Hexagonal CrMo2SiC2 from first principles

This crystal was derived from TaMo2AlC2 (P63/mmc; itself a constructed crystal) by replacing Ta by Cr, then replacing Al by Si.

The geometry is from r2SCAN (VASP, 520 eV cutoff) under symmetry constraints. Single-point runs followed with optB88-vdW+SOC (VASP). Values from PBEsol (VASP) and the machine-learned potential SevenNet-l3i5 follow a separate relaxation.

Computing times, on virtual CPUs of a shared Intel Xeon server
Method | k-points | One run
r2SCAN (VASP) | 13×13×2 | not given
PBEsol (VASP) | 13×13×2 | not given
optB88-vdW+SOC (VASP) | 13×13×2 | not given
MGGAC (VASP) | 13×13×2 | not given
SCAN (VASP) | 13×13×2 | not given
SevenNet-l3i5 | n/a | under 1 s on 1 CPU
PBEsol+DMFT (w2dynamics) | 14×14×2 | 16 min on 8 CPUs
One run is the wall time to compute the 12-atom cell from scratch, at fixed geometry with those k-points, plus any analysis of its bands, orbitals and charges, which differs between methods. DMFT's k-points and times are for primitive cells, which can have fewer atoms, and one run covers its bands and all the iterations of its loop.

r2SCAN tends to overstate a metal's moments. The formation energy's elemental references include diamond-cubic C. The density of states is a broadened average over interpolated bands, and can be 20% or more from the value at the Fermi level itself. The spins were started parallel, and another order may lie lower.

The crystal is hexagonal (P63/mmc). Its primitive cell in fractional coordinates:
a, b, c = 3.049, 3.049, 17.095 Å; α, β, γ = 90°, 90°, 120°
C 0.3333 0.6667 0.5695
C 0.6667 0.3333 0.4305
C 0.6667 0.3333 0.0695
C 0.3333 0.6667 0.9305
Si 0 0 0.25
Si 0 0 0.75
Mo 0.3333 0.6667 0.1384
Mo 0.6667 0.3333 0.8616
Mo 0.6667 0.3333 0.6384
Mo 0.3333 0.6667 0.3616
Cr 0 0 0
Cr 0 0 0.5

At 0 K, SevenNet-l3i5 finds no imaginary vibration in a supercell of 48 atoms.

Property | r2SCAN | PBEsol | optB88-vdW+SOC | SevenNet-l3i5
Formation energy (eV/atom) | −0.064 | −0.090 | n/a | −0.108
Spin moment per atom (μB) | 0.29 | 0.24 | 0.27 | n/a
Volume per atom (Å³) | 11.47 | 11.14 | n/a | 11.37
Bulk modulus (GPa) | n/a | n/a | n/a | 264
Density of states within 0.4 eV of E_F (states/eV per atom) | 0.58 | 0.75 | 0.74 | n/a

It has no band gap in r2SCAN, and the states at the Fermi level are mainly Mo d and Cr d. Dynamical mean-field theory (PBEsol+DMFT in w2dynamics; U = 4.5 eV and J = 0.7 eV on Cr d; U = 3.2 eV and J = 0.53 eV on Mo d) describes the paramagnet at 600 K. Such results depend on U and J. The paramagnet is a metal whose quasiparticles are damped, so its mass enhancement is rough. It has a mass enhancement of 2.2 and unscreened d moments of up to 1.4 μB.